Relaxed surfaces of RbZn4SbTe3O16 (P2/m)

Miller indices refer to the conventional cell with roughly a = 10.5 Å, b = 6.1 Å, c = 10.5 Å, beta = 90.2°. A slab's termination, or an adsorbate's site, needn't be the most stable one. Unless it was free, the lattice is the bulk crystal's, which may come from another functional.

A (212) slab (128 O, 8 Rb, 8 Sb, 24 Te and 32 Zn atoms), relaxed in PBEsol with the first 120 atoms held:
200
Lattice="14.9576 0 0 -7.441 14.3108 0 0 0 31.8795" pbc="T T F"
O 12.508 1.013 12.339
O 10.503 2.811 12.298
O 7.97 11.702 12.278
O -2.798 6.459 12.414
Te 3.977 13.652 12.476
Zn 11.166 4.766 12.577
Zn 5.999 8.414 12.698
O 0.383 10.211 12.704
O 5.092 10.239 12.749
O 2.892 11.962 12.678
O 2.455 6.702 12.818
O 4.624 4.941 12.902
O 7.101 6.723 12.852
Zn 1.518 8.515 12.866
Zn -3.649 12.167 12.984
Te 3.482 3.273 13.064
O -4.672 10.444 13.091
O 2.449 1.562 13.251
O -0.453 5.173 13.319
O -2.891 14.146 13.297
Sb -1.256 7.06 13.413
O -1.965 8.983 13.544
Rb 0 0 13.57
Rb 7.479 0 13.57
O 9.482 5.327 13.596
Sb 8.773 7.25 13.728
O 10.407 0.165 13.844
O 7.97 9.137 13.822
O 5.067 12.749 13.89
O 12.188 3.866 14.05
Te 4.035 11.038 14.077
Zn 11.166 2.144 14.156
O 2.892 9.37 14.239
Zn 5.999 5.795 14.274
O 0.416 7.588 14.289
O 5.062 7.609 14.323
O 2.425 4.072 14.391
O 7.134 4.099 14.437
Zn 1.518 5.897 14.443
O 4.624 2.349 14.463
Zn -3.649 9.544 14.564
Te 3.54 0.659 14.664
O 10.315 7.851 14.726
O -2.987 11.499 14.843
O -4.992 13.298 14.801
O -0.453 2.609 14.863
Te -1.222 4.424 14.976
O 9.482 2.782 15.129
O -1.965 6.277 15.174
Te 8.738 4.635 15.326
O 7.97 6.45 15.44
O 5.067 10.072 15.502
O 3.062 11.871 15.46
O 12.159 1.208 15.576
Te 3.977 8.401 15.639
Zn 3.725 13.826 15.739
O 2.892 6.71 15.84
Zn 5.999 3.162 15.86
O 0.383 4.96 15.866
O 5.092 4.987 15.911
O 2.455 1.451 15.98
O 7.101 1.472 16.014
Zn 1.518 3.264 16.029
Zn 11.309 6.916 16.147
O -2.817 14.001 16.064
Te -3.959 12.332 16.226
O 10.286 5.193 16.253
O -4.992 10.621 16.413
O -2.891 8.895 16.459
O 7.064 14.233 16.481
Sb 13.701 1.809 16.575
O 12.992 3.732 16.706
Rb 0.038 9.059 16.732
Rb 7.517 9.059 16.732
O 9.482 0.076 16.758
Sb 8.773 1.999 16.89
O 7.97 3.886 16.984
O 2.966 9.224 17.006
O 5.067 7.498 17.052
Te 4.035 5.787 17.239
O 4.748 12.926 17.212
Zn 3.725 11.203 17.318
Zn 5.999 0.544 17.436
O 2.892 4.118 17.401
O 0.416 2.337 17.451
O 5.062 2.357 17.485
Zn 1.518 0.646 17.605
O -2.817 11.409 17.625
O -5.016 13.132 17.553
O -0.307 13.159 17.599
Zn 11.309 4.293 17.726
Te -3.901 9.718 17.826
O 10.315 2.6 17.888
O -2.987 6.248 18.005
O 9.966 8.047 17.963
O 7.064 11.669 18.025
Te 6.295 13.484 18.139
O 12.992 1.026 18.336
O 2.041 11.842 18.291
Te 1.297 13.695 18.488
O 7.97 1.199 18.602
O 3.062 6.62 18.622
O 5.067 4.821 18.664
O 4.718 10.267 18.739
Te 3.977 3.149 18.801
Zn 3.725 8.575 18.901
O 2.892 1.459 19.002
Zn -1.442 12.222 19.022
O -7.058 14.02 19.028
O -4.986 10.51 19.142
O -2.349 14.047 19.074
O -2.817 8.749 19.226
O -0.34 10.531 19.176
Zn -5.923 12.324 19.191
Zn 11.309 1.665 19.309
Te 10.999 7.081 19.388
O 2.845 14.253 19.415
O 12.067 3.644 19.621
O 9.966 5.37 19.575
O 7.064 8.982 19.643
O 12.603 3.713 7.801
O -0.271 0.526 8.024
Zn 13.738 2.293 8.376
O 9.96 5.344 8.899
O -5.459 13.445 8.858
Te 1.222 0.904 9.15
O 0.615 2.688 9.138
Te 11.534 4.488 9.12
O -2.336 6.018 9.361
O 10.451 2.758 9.462
O 12.666 1.191 9.639
O 2.988 1.487 9.651
O 7.083 12.108 9.724
Zn 6.129 13.806 9.776
O 4.46 4.932 10.039
Rb 7.368 6.471 10.026
Zn 3.6 3.261 10.092
O 2.345 6.614 10.18
Rb 0.13 5.077 10.442
O -5.464 10.574 10.442
O -2.368 9.303 10.546
Sb -6.112 12.445 10.502
Zn -2.472 7.379 10.638
O 0.505 0.183 10.768
O 12.402 3.745 10.77
Te 11.421 1.941 10.895
O 10.371 0.279 11.063
O 5.048 12.832 11.143
O 4.89 7.387 11.342
O 7.102 9.384 11.264
Zn 6.155 11.191 11.33
Te 3.623 6.051 11.39
Zn 3.569 0.572 11.524
O -4.609 13.138 11.533
O 2.458 4.076 11.647
O 4.471 2.319 11.703
O -0.541 7.835 11.702
O 9.452 8.024 11.949
Te -1.282 9.854 11.969
Te 8.77 9.849 12.129
O -1.924 11.565 12.142
Rb -0.094 4.694 19.07
O 2.027 9.165 19.725
Rb 7.677 3.786 19.776
Sb 6.23 10.879 19.793
Sb 1.367 10.929 19.932
O 5.472 12.789 19.888
O 5.119 2.27 20.098
O 2.96 3.985 20.126
O 0.507 12.937 20.094
Te 3.903 0.448 20.35
O 4.715 7.564 20.346
Zn 3.909 5.769 20.399
Zn 8.878 9.558 20.567
O 7.962 11.336 20.588
O -4.646 13.339 20.574
O 9.928 7.882 20.732
O -2.867 6.197 20.799
Zn 3.595 13.106 20.845
Te 11.126 4.485 21.023
O 10.284 2.621 21.133
O 6.993 6.302 21.094
O 2.631 11.529 21.242
Te 6.213 8.229 21.326
O 5.524 10.018 21.494
Zn 4.892 2.932 21.985
Zn 8.851 6.813 22.049
O 11.166 0.215 22.118
O 4.03 1.136 22.084
O 4.421 4.893 22.159
O 9.741 5.101 22.216
O 7.914 8.575 22.157
O 6.662 3.619 22.542
O 12.167 3.805 22.453
Sb 6.162 5.545 22.748
Te 11.091 1.947 22.867
O 5.512 7.429 22.964
Zn 8.514 3.917 23.373
O 9.473 2.353 23.757
O 7.731 5.672 23.847
